Relaxed point defects in CaAlSnN3 (Pmc21)

Each is one defect in a periodic cell, named by the atoms that it adds and removes. Nearby atoms may have rearranged, and its site needn't be the most stable one. Unless it was free, the lattice is the bulk crystal's, which may come from another functional.

One interstitial Sn atom (Al16Ca16N48Sn17, charge +3, atomic moments summing to 0.7 μB), loosely relaxed in r2SCAN:
97
Lattice="0 12.0127 0 -10.5519 6.0064 0 0 6.0064 10.6971" pbc="T T T"
Ca -5.237 4.971 0.009
Ca -5.296 10.906 0.004
Sn -7.166 7.984 0.077
Sn -3.352 8.002 0.146
Al -8.887 11.052 0.134
Al -1.668 11.075 0.085
Ca -10.525 13.964 0.072
Sn -7.155 13.959 0.109
Sn -3.368 13.976 0.105
Al -8.812 17.039 0.084
Al -1.698 5.131 0.206
Ca -10.393 7.643 0.327
N -1.967 11.325 1.947
N -8.554 17.33 1.948
N -1.996 5.348 2.019
N -8.581 11.335 1.972
N -7.425 8.137 2.12
N -3.11 14.137 2.145
N -3.14 8.102 2.201
N -7.403 14.089 2.156
N -5.262 4.802 2.416
N 0.001 7.771 2.5
N -5.268 10.796 2.463
Ca -0.005 4.115 2.646
N -10.531 7.631 2.625
Ca -10.532 16.181 2.591
Ca -5.292 7.148 2.705
Ca -5.254 13.143 2.669
Sn -7.159 16.062 2.701
Sn -3.363 4.081 2.787
Al -8.783 6.988 2.801
Al -1.668 7.017 2.838
Sn -7.201 10.097 2.765
Sn -3.352 10.076 2.751
Al -8.879 13.006 2.803
Al -1.721 12.988 2.8
N -2.073 12.771 4.626
N -8.416 18.828 4.603
N -1.913 6.753 4.694
N -8.619 12.758 4.652
N -3.094 9.923 4.818
N -7.401 10 4.825
N -7.409 15.921 4.751
N -3.149 15.98 4.835
N -5.291 13.316 5.121
Ca -10.53 19.886 5.143
N -5.238 7.282 5.175
N -10.549 10.284 5.184
Ca -5.272 10.969 5.254
N -10.495 16.668 5.295
Ca -5.288 16.927 5.331
Al -8.642 17.166 5.316
Al -1.803 11.128 5.403
Ca -10.53 14.019 5.375
Sn -7.217 13.976 5.43
Al -1.672 5.035 5.451
Sn -3.319 7.967 5.471
Sn -7.122 8.076 5.473
Al -8.882 11.068 5.457
Sn -3.391 14.038 5.457
N -8.288 17.461 7.185
N -8.593 11.266 7.315
N -2.061 11.289 7.306
N -2.015 17.173 7.308
Sn -10.395 17.107 7.397
N -7.488 14.102 7.48
N -3.128 14.081 7.519
N -7.366 20.195 7.532
N -3.083 8.098 7.552
N -0.039 7.488 7.713
N -5.322 10.863 7.712
N -10.516 19.306 7.685
N -5.298 16.708 7.786
Ca -10.543 22.051 7.872
Ca -5.324 13.186 7.972
Ca -5.263 19.069 7.976
Al -1.703 6.771 8.076
Sn -3.524 10.066 8.082
Al -8.891 12.937 8.116
Sn -7.21 16.016 8.147
Sn -7.189 10.126 8.162
Al -1.78 12.976 8.18
Sn -3.407 16.016 8.166
Al -8.689 19.068 8.167
Ca -0.963 9.127 8.975
N -1.886 6.82 9.983
N -8.513 12.714 9.962
N -1.944 12.787 10.025
N -8.575 18.755 9.99
N -3.074 9.949 10.127
N -7.352 9.931 10.217
N -7.451 15.96 10.185
N -3.126 15.974 10.214
N -5.248 13.318 10.417
N -5.252 19.252 10.422
N -10.524 22.374 10.474
N -0.035 10.28 10.692

N in place of one Ca atom (Al16Ca15N49Sn16, charge +1), loosely relaxed in r2SCAN:
96
Lattice="0 12.0127 0 -10.5519 6.0064 0 0 6.0064 10.6971" pbc="T T T"
Ca -5.276 4.909 0.006
Ca -5.265 10.915 0.008
Al -1.694 5.039 0.115
Sn -3.381 7.941 0.143
Sn -7.205 7.956 0.103
Al -1.684 11.044 0.121
Al -8.853 11.053 0.114
Sn -7.176 13.955 0.142
Sn -3.352 13.955 0.103
Al -8.862 17.057 0.119
N -1.949 5.253 1.997
N -8.596 11.268 1.996
N -1.987 11.282 1.955
N -8.558 17.296 1.954
N -7.449 8.106 2.153
N -3.154 8.051 2.206
N -7.404 14.068 2.204
N -3.111 14.102 2.154
N -0.003 1.605 2.268
Ca -10.545 9.938 2.338
N -5.286 4.764 2.464
N -0.003 7.684 2.514
N -5.258 10.769 2.467
Ca -10.546 16.123 2.619
Ca -5.336 7.119 2.684
Ca -5.225 13.124 2.683
Sn -3.377 4.037 2.754
Al -1.677 6.948 2.784
Al -8.902 6.964 2.774
Sn -3.334 10.041 2.781
Sn -7.17 10.051 2.756
Al -8.879 12.961 2.783
Al -1.653 12.966 2.774
Sn -7.211 16.055 2.782
N -2.079 12.677 4.567
N -8.477 18.691 4.566
N -1.978 6.737 4.66
N -8.578 12.751 4.659
N -7.355 9.929 4.831
N -3.078 9.931 4.836
N -7.466 15.948 4.836
N -3.193 15.927 4.829
N -5.289 7.276 5.143
N -5.267 13.283 5.142
N -10.543 9.872 5.228
N -10.548 16.334 5.155
Ca -0.005 7.991 5.288
Ca -5.164 10.923 5.317
Ca -5.379 16.929 5.32
N -10.547 20.739 5.338
Al -2.108 5.177 5.543
Sn -7.256 7.95 5.473
Sn -3.39 8.014 5.456
Al -1.638 11.105 5.46
Al -8.442 11.192 5.542
Sn -7.165 14.027 5.455
Sn -3.298 13.95 5.474
Al -8.908 17.116 5.46
N -8.586 11.247 7.337
N -1.973 11.307 7.32
N -1.959 17.244 7.337
N -8.571 17.321 7.319
N -3.126 8.08 7.511
N -7.432 14.096 7.51
N -3.126 14.08 7.53
N -7.431 20.097 7.529
N -0.004 7.661 7.814
N -5.271 10.759 7.779
N -5.272 16.764 7.781
Ca -5.278 13.118 8.003
Ca -10.546 16.11 7.965
Ca -5.282 19.123 8.004
Al -1.686 6.959 8.125
Sn -3.341 10.056 8.137
Al -8.87 12.972 8.125
N -0.003 13.708 8.101
Sn -7.204 16.07 8.139
Ca -10.545 22.024 8.115
Sn -7.16 10.017 8.173
Al -1.681 12.972 8.173
Sn -3.385 16.016 8.174
Al -8.873 18.984 8.172
N -8.54 12.703 9.956
N -2.021 12.71 10.023
N -8.535 18.725 10.022
N -2.017 18.7 9.956
N -3.132 9.921 10.197
N -7.411 15.937 10.198
N -3.131 15.913 10.216
N -7.412 21.93 10.215
Ca -0.005 7.846 10.543
N -5.291 13.258 10.46
N -10.547 16.325 10.533
N -5.268 19.264 10.459
N -10.548 22.355 10.503
Ca -0.004 13.903 10.652

N in place of one Ca atom (Al16Ca15N49Sn16, charge +3), loosely relaxed in r2SCAN:
96
Lattice="0 12.0127 0 -10.5519 6.0064 0 0 6.0064 10.6971" pbc="T T T"
Ca -5.302 4.925 -0.001
Ca -5.24 10.929 0.002
Al -1.654 5.04 0.082
Sn -3.36 7.947 0.119
Sn -7.182 7.986 0.105
Ca -0.006 8.02 0.147
Al -8.893 11.054 0.081
Al -1.709 11.074 0.134
Sn -7.193 13.96 0.119
Sn -3.375 13.986 0.106
Al -8.837 17.085 0.134
N -1.927 5.274 1.955
N -8.619 11.289 1.955
N -1.993 11.3 1.954
N -8.552 17.313 1.954
N -7.442 8.118 2.155
N -3.136 8.059 2.172
N -7.421 14.076 2.172
N -3.12 14.112 2.156
N -0.003 1.591 2.258
N -5.283 4.782 2.444
Ca -10.545 9.912 2.368
N -5.26 10.785 2.444
N -0.003 7.728 2.537
Sn -3.37 4.064 2.71
Ca -5.319 7.132 2.673
Sn -7.175 10.08 2.713
Ca -5.244 13.135 2.673
Ca -10.546 16.202 2.693
Al -8.903 6.978 2.787
Al -1.675 6.956 2.77
Sn -3.341 10.049 2.753
Al -8.88 12.97 2.77
Al -1.653 12.979 2.786
Sn -7.203 16.064 2.753
N -1.992 6.736 4.633
N -2.037 12.687 4.591
N -8.564 12.751 4.633
N -8.518 18.701 4.591
N -7.352 9.93 4.79
N -3.068 9.938 4.801
N -3.194 15.928 4.788
N -7.475 15.955 4.801
N -5.279 7.276 5.135
N -5.277 13.284 5.136
Ca -0.006 7.947 5.244
N -10.547 16.308 5.199
Ca -5.148 10.923 5.267
Ca -5.394 16.93 5.268
Sn -7.237 7.955 5.407
Sn -3.388 8.034 5.421
Al -1.642 11.089 5.447
Sn -7.168 14.048 5.42
Sn -3.315 13.955 5.408
Al -8.903 17.102 5.446
Al -2.197 5.205 5.533
Al -8.349 11.222 5.534
N -10.547 21.209 5.797
N 0 14.389 6.616
N -8.488 11.289 7.318
N -1.965 11.257 7.321
N -8.58 17.273 7.322
N -2.057 17.286 7.318
N -3.121 8.111 7.473
N -7.438 14.127 7.472
N -3.12 14.088 7.485
N -7.436 20.104 7.483
N -0.002 13.632 7.572
N -5.269 10.755 7.737
N -5.276 16.758 7.736
N -0.003 7.493 7.816
Ca -10.546 15.981 7.92
Ca -5.32 13.114 7.959
Ca -5.24 19.118 7.959
Al -1.755 6.992 8.12
Sn -3.375 10.039 8.14
Al -8.8 13.005 8.12
Sn -7.173 16.052 8.142
Sn -7.136 10.014 8.175
Ca -10.547 10.599 8.179
Al -1.898 12.872 8.154
Sn -3.41 16.013 8.174
Al -8.655 18.887 8.155
N -8.496 12.717 9.946
N -2.061 18.716 9.945
N -1.893 12.775 9.987
N -8.664 18.793 9.988
N -3.144 9.961 10.194
N -3.111 15.911 10.202
N -7.402 15.977 10.196
N -7.431 21.927 10.203
N -5.264 13.274 10.418
N -5.293 19.277 10.417
N -10.547 16.276 10.477
N -10.548 22.412 10.489
Ca -0.005 7.808 10.556

N in place of one Ca atom (Al16Ca15N49Sn16, charge -1), loosely relaxed in r2SCAN:
96
Lattice="0 12.0127 0 -10.5519 6.0064 0 0 6.0064 10.6971" pbc="T T T"
Al -1.618 5.051 0.102
Sn -7.092 7.696 0.144
Sn -3.365 7.938 0.092
Al -1.713 11.045 0.117
Sn -7.212 14.008 0.125
Sn -3.317 13.952 0.105
Al -8.888 17.065 0.107
Al -9.042 11.34 0.264
N -6.871 10.611 0.375
N -1.92 5.265 1.963
N -1.958 11.284 1.977
N -8.536 17.304 1.963
N -7.379 8.061 2.149
N -8.664 11.33 2.066
N -3.139 8.071 2.154
N -7.428 14.092 2.192
N -3.097 14.065 2.165
N -5.237 4.719 2.464
N -10.532 7.66 2.484
N -0.018 7.732 2.478
Ca -5.232 7.075 2.647
Sn -7.108 10.084 2.643
Ca -5.255 13.078 2.596
Ca -10.542 16.138 2.644
Ca -10.532 10.048 2.724
Sn -3.304 4.016 2.77
Al -8.84 6.965 2.795
Al -1.683 6.963 2.779
Sn -3.361 10.053 2.761
N -5.223 10.821 2.838
Al -1.668 12.949 2.802
Al -8.897 13.028 2.839
Sn -7.171 16.057 2.797
N -2.004 6.7 4.628
N -8.542 18.752 4.644
N -1.969 12.737 4.659
N -8.598 12.791 4.684
N -7.46 9.939 4.755
N -3.045 9.904 4.833
N -3.082 15.907 4.822
N -7.39 15.96 4.865
N -5.269 7.293 5.065
N -5.274 13.267 5.123
N -10.541 10.351 5.183
N -10.515 16.364 5.161
Ca -5.206 16.945 5.242
Ca -0.041 7.943 5.296
Ca -5.261 10.888 5.272
Ca -10.539 19.935 5.31
Sn -7.176 8.012 5.43
Al -8.843 11.066 5.439
Al -1.684 5.04 5.473
Sn -3.355 7.968 5.452
Al -1.66 11.053 5.465
Sn -7.174 13.984 5.475
Sn -3.358 13.965 5.479
Al -8.842 17.086 5.46
N -1.998 5.265 7.319
N -8.511 11.313 7.294
N -1.955 11.288 7.319
N -8.569 17.326 7.332
N -3.124 8.059 7.51
N -3.151 14.08 7.541
N -7.416 20.096 7.503
N -7.406 14.127 7.555
N -5.227 16.768 7.584
N 0 7.666 7.804
N -5.245 10.714 7.788
N -0.012 13.72 7.796
Ca -10.54 22.148 7.939
Ca -5.264 13.049 8.008
Ca -10.519 16.092 7.961
Sn -7.099 16.124 8.02
Al -1.684 6.941 8.123
Sn -7.175 10.04 8.136
Sn -3.317 10.024 8.13
Al -8.862 12.979 8.116
Al -1.682 12.974 8.137
Al -8.887 19.017 8.124
Ca -5.263 19.091 8.086
Sn -3.384 16.061 8.19
N -8.613 12.738 9.976
N -1.937 12.729 9.997
N -1.971 18.719 9.976
N -8.645 18.845 9.998
N -2.97 9.896 10.17
N -7.09 15.775 10.188
N -3.059 15.868 10.19
N -7.484 21.972 10.181
N -5.272 19.809 10.337
N -5.2 13.022 10.467
N -10.463 16.343 10.469
N -0.01 16.399 10.495
Ca -0.07 14.071 10.619
Ca -0.004 7.919 10.657
Ca -5.208 10.642 10.66

N in place of one Ca atom (Al16Ca15N49Sn16, charge -3), loosely relaxed in r2SCAN:
96
Lattice="0 12.0127 0 -10.5519 6.0064 0 0 6.0064 10.6971" pbc="T T T"
Sn -7.14 13.905 0.031
Sn -3.424 13.906 0.025
Al -8.823 5.104 0.116
Al -1.722 5.095 0.116
Sn -3.363 8.038 0.058
Sn -7.194 8.054 0.058
Al -8.934 11.108 0.101
Al -1.616 11.101 0.1
N -5.255 11.662 0.478
N -2.017 5.334 1.972
N -8.571 11.316 1.966
N -1.978 11.304 1.964
N -8.527 17.358 1.972
N -7.424 8.145 2.127
N -3.14 8.132 2.128
N -7.457 14.109 2.158
N -3.108 14.097 2.152
N -5.273 4.786 2.438
N -10.537 7.702 2.503
N -0.027 7.706 2.504
Ca -0.022 4.136 2.586
Ca -5.284 7.164 2.57
Ca -5.284 13.032 2.572
Ca -10.52 16.152 2.588
Sn -3.361 4.032 2.742
Sn -7.187 16.054 2.744
Al -8.836 7.008 2.788
Al -1.723 7.001 2.789
Sn -7.198 10.084 2.815
Sn -3.351 10.074 2.814
Al -8.88 12.996 2.782
Al -1.682 12.988 2.779
N -5.273 10.728 2.941
N -2.027 6.764 4.638
N -8.592 12.765 4.648
N -1.971 12.756 4.645
N -8.534 18.786 4.638
N -7.404 15.975 4.817
N -3.141 15.962 4.814
N -7.498 9.934 4.877
N -3.047 9.922 4.875
N -5.281 7.355 4.971
N -0.029 4.383 5.104
N -5.282 13.271 5.081
N -10.518 16.396 5.103
Ca -5.27 17.008 5.238
Ca -0.025 7.978 5.254
Ca -5.272 10.9 5.326
Ca -10.542 19.99 5.253
Al -1.704 5.087 5.44
Sn -7.186 14.004 5.423
Sn -3.375 13.995 5.424
Al -8.846 17.108 5.441
Sn -7.166 7.99 5.504
Sn -3.394 7.982 5.503
Al -8.901 11.082 5.471
Al -1.65 11.076 5.47
N -1.988 5.319 7.288
N -8.6 11.297 7.329
N -1.948 11.289 7.327
N -8.564 17.34 7.29
N -7.406 14.115 7.483
N -3.157 14.102 7.483
N -3.19 8.061 7.565
N -5.272 16.773 7.57
N -7.372 20.082 7.566
N -10.543 13.733 7.746
N -0.021 13.736 7.74
N -5.274 10.782 7.831
Ca -5.283 13.125 7.994
Ca -10.498 16.125 8.036
Ca -0.046 16.127 8.035
Al -1.654 6.983 8.138
Al -8.868 13.004 8.118
Al -1.69 12.998 8.116
Sn -7.165 16.103 8.099
Sn -3.383 16.093 8.101
Al -8.909 19.003 8.139
Sn -7.208 10.065 8.163
Sn -3.342 10.06 8.161
Ca -5.282 19.017 8.357
N -1.812 6.779 9.999
N -8.553 12.772 9.971
N -2 12.76 9.97
N -7.732 15.882 10.037
N -2.796 15.855 10.035
N -8.758 18.803 10
N -7.44 9.973 10.207
N -3.105 9.97 10.205
N -5.257 16.808 10.434
N -5.281 13.294 10.453
N -0.061 10.366 10.571
N -10.481 22.39 10.566
Ca -5.272 10.89 10.664
Ca -10.512 13.997 10.685
Ca -0.06 14.009 10.684

N in place of one Ca atom (Al16Ca15N49Sn16, charge -5), loosely relaxed in r2SCAN:
96
Lattice="0 12.0127 0 -10.5519 6.0064 0 0 6.0064 10.6971" pbc="T T T"
Al -1.674 5.056 0.137
Sn -7.206 7.993 0.091
Sn -3.351 7.985 0.09
Al -8.844 11.092 0.135
Al -1.708 11.088 0.134
Sn -6.899 13.86 0.064
Sn -3.659 13.855 0.064
Al -8.876 17.074 0.136
N -1.987 5.288 1.996
N -8.604 11.306 2.019
N -1.943 11.298 2.018
N -8.562 17.309 1.996
N -7.412 8.094 2.187
N -3.146 8.087 2.187
N -3.129 14.045 2.178
N -7.432 14.056 2.178
N -0.002 1.691 2.528
N -5.273 4.764 2.495
N -0.007 7.696 2.526
Ca -5.279 7.109 2.619
Sn -3.351 3.984 2.749
Ca -0.006 4.109 2.656
Ca -5.281 13.05 2.694
Sn -7.198 16.005 2.748
Ca -10.537 16.12 2.658
Al -8.864 6.976 2.802
Al -1.694 6.971 2.801
Sn -7.181 10.079 2.753
Sn -3.367 10.074 2.756
N -5.273 10.745 2.841
Al -8.855 12.992 2.841
Al -1.702 12.985 2.841
N -1.985 6.748 4.655
N -8.569 12.787 4.711
N -1.989 12.779 4.711
N -8.574 18.768 4.657
N -7.499 9.973 4.834
N -3.047 9.964 4.836
N -7.438 15.946 4.797
N -3.109 15.933 4.798
N -5.281 13.235 5.114
N -0.05 4.374 5.188
N -5.28 7.319 5.154
N -10.497 16.386 5.187
Ca -5.272 16.893 5.231
Ca -5.273 10.912 5.327
Sn -7.234 8.032 5.447
Sn -3.324 8.025 5.449
Ca -10.545 13.956 5.355
Ca -0.018 13.958 5.354
Al -1.753 5.066 5.502
Al -8.911 11.098 5.504
Al -1.637 11.092 5.506
Al -8.798 17.084 5.503
Sn -7.165 14.043 5.59
Sn -3.394 14.032 5.592
N -5.276 15.641 7.122
N -2.134 5.331 7.332
N -8.419 17.35 7.332
N -8.677 11.282 7.371
N -1.867 11.273 7.373
N -3.094 8.175 7.495
N -7.466 20.194 7.494
N -7.568 14.128 7.605
N -2.995 14.112 7.606
N -5.274 10.772 7.813
Ca -5.281 19.394 7.796
N -0.066 7.675 7.859
N -10.492 19.695 7.859
Ca -5.281 13.282 8.009
Ca -10.373 16.093 8.033
Ca -0.171 16.098 8.032
Al -1.755 6.978 8.186
Sn -7.243 10.118 8.191
Sn -3.306 10.114 8.192
Al -8.928 12.982 8.186
Al -1.626 12.978 8.186
Al -8.804 18.997 8.186
Sn -6.923 16.222 8.257
Sn -3.628 16.214 8.257
N -5.273 17.507 8.985
N -5.279 18.523 9.942
N -8.538 18.791 10.041
N -2.022 18.785 10.041
N -1.921 12.746 10.051
N -8.633 12.751 10.05
N -3.08 9.927 10.223
N -7.581 15.88 10.191
N -2.963 15.869 10.189
N -7.47 21.944 10.221
N -5.28 13.209 10.532
N -0.005 16.383 10.547
N -10.543 16.378 10.552
Ca -0.088 7.966 10.681
Ca -5.273 10.816 10.677
Ca -10.475 19.982 10.68

N in place of one Ca atom (Al16Ca15N49Sn16, charge +2, atomic moments summing to 0.7 μB), loosely relaxed in r2SCAN:
96
Lattice="0 12.0127 0 -10.5519 6.0064 0 0 6.0064 10.6971" pbc="T T T"
Ca -5.288 4.916 0.012
Ca -5.236 10.921 0.005
Sn -3.375 1.989 0.101
Al -1.641 5.045 0.058
Sn -3.342 7.933 0.113
Sn -7.176 8.012 0.103
Al -8.9 11.066 0.056
Al -1.721 11.066 0.144
Sn -7.208 13.952 0.123
Ca -0.005 8.036 0.167
Al -8.816 17.084 0.151
N -1.914 5.262 1.935
N -8.623 11.287 1.933
N -2.015 11.274 1.962
N -8.522 17.293 1.967
N -7.447 8.122 2.149
N -3.113 14.112 2.148
N -3.129 8.027 2.18
N -7.421 14.049 2.19
N -0.004 1.554 2.267
Ca -10.539 9.885 2.369
N -5.267 4.75 2.463
N -5.266 10.753 2.46
N -10.551 13.73 2.541
Sn -3.341 4.058 2.742
Ca -5.328 7.107 2.67
Sn -7.197 10.079 2.736
Ca -5.226 13.11 2.679
Ca -10.541 16.202 2.68
Al -1.658 6.925 2.786
Al -8.89 6.961 2.784
Sn -3.343 10.015 2.784
Al -8.889 12.941 2.794
Al -1.667 12.957 2.781
Sn -7.192 16.038 2.791
N -2.092 12.637 4.567
N -8.476 18.67 4.573
N -1.926 6.632 4.652
N -8.621 12.646 4.663
N -7.385 9.905 4.807
N -3.071 9.876 4.833
N -7.462 15.903 4.84
N -3.154 15.897 4.811
N -5.253 7.246 5.128
N -5.296 13.254 5.134
N -10.541 16.299 5.169
Ca -0.003 7.94 5.252
Ca -5.192 10.889 5.287
Ca -5.33 16.895 5.288
Sn -7.218 7.932 5.408
Sn -3.333 7.936 5.428
Al -1.641 11.066 5.439
Sn -3.324 13.929 5.423
Sn -7.212 13.959 5.432
Al -8.9 17.091 5.44
Al -1.926 5.024 5.545
Al -8.586 11.048 5.568
N -0.001 3.754 5.76
N -0.351 14.751 6.411
N -1.915 11.292 7.313
N -8.628 17.334 7.315
N -2.063 17.284 7.344
N -8.451 11.303 7.357
N -0.047 13.987 7.391
N -3.097 8.117 7.482
N -3.189 14.068 7.502
N -7.461 14.151 7.485
N -7.373 20.108 7.482
N 0 7.485 7.837
N -5.243 10.76 7.753
N -5.286 16.772 7.752
Ca -10.539 15.973 7.924
Ca -5.344 13.111 7.969
Ca -5.217 19.12 7.965
Al -1.754 6.971 8.13
Sn -3.337 10.065 8.111
Al -8.795 13 8.138
Al -1.822 12.953 8.092
Sn -7.201 16.098 8.111
Al -8.715 18.995 8.092
Sn -7.113 10.019 8.176
Sn -3.414 16.012 8.165
Ca -10.526 22.584 8.219
N -8.697 18.82 9.947
N -8.489 12.725 9.969
N -1.854 12.792 9.952
N -2.064 18.715 9.963
N -3.133 9.971 10.171
N -3.113 15.901 10.201
N -7.403 15.998 10.171
N -7.417 21.923 10.209
N -5.261 13.269 10.439
N -5.297 19.275 10.433
N -10.542 16.261 10.464
N -10.541 22.427 10.54
Ca -0.005 7.792 10.56

N in place of one Ca atom (Al16Ca15N49Sn16, charge +4, atomic moments summing to 0.7 μB), loosely relaxed in r2SCAN:
96
Lattice="0 12.0127 0 -10.5519 6.0064 0 0 6.0064 10.6971" pbc="T T T"
Sn -3.382 1.976 0.092
Al -1.665 5.042 0.082
Sn -3.351 7.948 0.109
Sn -7.173 7.988 0.091
Ca -0.005 8.018 0.149
Al -8.884 11.055 0.081
Al -1.712 11.065 0.126
Sn -7.203 13.96 0.109
Al -8.835 17.076 0.126
N -1.931 5.275 1.958
N -8.614 11.289 1.957
N -1.994 11.288 1.951
N -8.552 17.3 1.951
N -7.441 8.113 2.145
N -3.119 14.11 2.146
N -3.13 8.055 2.16
N -7.426 14.071 2.16
Ca -10.547 9.976 2.339
N -0.002 1.523 2.389
N -5.285 4.77 2.439
N -5.258 10.772 2.44
N -0.002 7.718 2.54
Sn -3.371 4.064 2.713
Ca -5.294 7.123 2.663
Sn -3.347 10.029 2.747
Sn -7.176 10.078 2.715
Ca -5.266 13.125 2.663
Sn -7.197 16.043 2.747
Ca -10.547 16.176 2.707
Al -8.795 6.926 2.799
Al -1.676 6.959 2.773
Al -1.76 12.929 2.799
Al -8.878 12.971 2.773
N -1.994 6.743 4.635
N -2.032 12.703 4.601
N -8.56 12.756 4.635
N -8.522 18.717 4.601
N -7.361 9.929 4.787
N -3.073 9.949 4.797
N -3.187 15.929 4.786
N -7.472 15.963 4.796
N -5.28 7.281 5.124
N -5.276 13.286 5.126
N -10.548 16.316 5.2
Ca -0.004 7.949 5.255
Ca -5.16 10.924 5.269
Ca -5.385 16.932 5.269
Sn -7.225 7.969 5.423
Sn -3.388 8.041 5.424
Sn -3.328 13.971 5.423
Sn -7.166 14.053 5.423
Al -8.902 17.1 5.45
Al -2.196 5.211 5.535
Al -1.644 11.088 5.45
Al -8.351 11.225 5.534
N -10.55 21.211 5.78
N -0.001 14.393 6.604
N -2.05 5.279 7.319
N -8.496 11.292 7.319
N -1.964 11.26 7.321
N -8.581 17.275 7.321
N -3.122 8.112 7.476
N -7.436 14.127 7.475
N -3.118 14.094 7.488
N -7.435 20.108 7.489
N -0.001 13.635 7.562
N -5.269 10.759 7.733
N -5.276 16.763 7.731
N -0.002 7.514 7.851
Ca -10.546 15.994 7.913
Ca -5.315 13.116 7.959
Ca -5.242 19.12 7.961
Al -1.756 6.994 8.125
Sn -3.376 10.043 8.137
Al -1.895 12.877 8.149
Al -8.797 13.004 8.125
Sn -7.171 16.056 8.139
Al -8.658 18.891 8.15
Sn -7.136 10.02 8.17
Sn -3.41 16.021 8.169
Ca -10.548 22.59 8.18
N -8.512 12.726 9.961
N -1.885 12.773 9.982
N -2.044 18.726 9.961
N -8.672 18.788 9.983
N -3.146 9.962 10.192
N -3.114 15.916 10.197
N -7.402 15.976 10.193
N -7.43 21.93 10.198
N -5.259 13.28 10.419
N -5.298 19.282 10.42
Ca -0.004 7.827 10.484
N -10.548 16.262 10.516
N -10.548 22.414 10.493
Ca -5.299 10.938 10.691
Ca -5.245 16.94 10.692

N in place of one Ca atom (Al16Ca15N49Sn16, charge -2, atomic moments summing to 0.7 μB), loosely relaxed in r2SCAN:
96
Lattice="0 12.0127 0 -10.5519 6.0064 0 0 6.0064 10.6971" pbc="T T T"
Sn -7.094 13.959 0.039
Sn -3.466 13.964 0.037
Al -8.846 5.106 0.111
Al -1.7 5.098 0.112
Sn -7.185 8.038 0.074
Sn -3.369 8.027 0.073
Al -8.895 11.099 0.104
Al -1.66 11.096 0.105
N -5.258 11.73 0.513
N -2.001 5.32 1.969
N -8.567 11.308 1.967
N -1.987 11.301 1.967
N -8.546 17.339 1.967
N -7.419 8.13 2.144
N -3.142 8.121 2.144
N -7.42 14.1 2.138
N -3.142 14.093 2.134
N -5.274 4.796 2.432
N -10.55 7.701 2.476
N -0.011 7.708 2.474
Ca -0.01 4.125 2.598
Ca -5.281 7.162 2.617
Ca -10.537 16.143 2.602
Sn -3.364 4.042 2.74
Ca -5.281 13.034 2.655
Sn -7.186 16.059 2.742
Al -8.853 7 2.777
Al -1.704 6.997 2.776
Sn -7.193 10.079 2.813
Sn -3.36 10.071 2.812
Al -8.87 12.993 2.768
Al -1.691 12.987 2.767
N -5.275 10.729 2.952
N -2.001 6.758 4.632
N -8.584 12.758 4.634
N -1.978 12.752 4.633
N -8.557 18.777 4.632
N -7.42 15.959 4.805
N -3.129 15.95 4.804
N -7.493 9.933 4.877
N -3.055 9.925 4.876
N -0.028 4.371 5.126
N -5.28 7.305 5.056
N -5.281 13.276 5.118
N -10.522 16.385 5.125
Ca -5.273 16.956 5.22
Ca -0.015 7.968 5.271
Ca -5.274 10.893 5.341
Ca -10.549 19.979 5.269
Al -1.707 5.079 5.445
Sn -7.195 13.997 5.437
Sn -3.366 13.991 5.438
Al -8.845 17.097 5.446
Sn -7.185 7.985 5.48
Sn -3.372 7.979 5.479
Al -8.899 11.08 5.469
Al -1.653 11.075 5.47
N -2.014 5.323 7.293
N -8.603 11.302 7.328
N -1.946 11.297 7.328
N -8.538 17.34 7.294
N -3.184 8.082 7.546
N -7.431 14.115 7.488
N -3.128 14.105 7.489
N -7.372 20.098 7.546
N -5.273 16.734 7.554
N -0.01 7.714 7.797
N -5.276 10.805 7.838
N -10.549 19.731 7.792
Ca -5.281 13.155 7.98
Ca -10.496 16.132 8.011
Ca -0.051 16.137 8.007
Al -1.687 6.985 8.136
Sn -7.201 10.076 8.142
Sn -3.35 10.074 8.141
Al -8.873 13.001 8.13
Al -1.681 12.997 8.13
Sn -7.156 16.09 8.122
Sn -3.393 16.082 8.122
Al -8.872 19.002 8.135
Ca -5.278 19.021 8.153
N -1.932 6.78 9.998
N -8.558 12.773 9.982
N -1.987 12.766 9.984
N -8.636 18.799 9.998
N -7.671 15.883 10.074
N -2.868 15.867 10.072
N -7.451 9.972 10.194
N -3.104 9.976 10.193
N -5.279 13.277 10.449
N -0.033 10.386 10.534
N -5.263 16.88 10.466
N -10.516 22.416 10.529
Ca -10.536 13.989 10.643
Ca -0.025 14.005 10.642
Ca -5.277 10.912 10.652
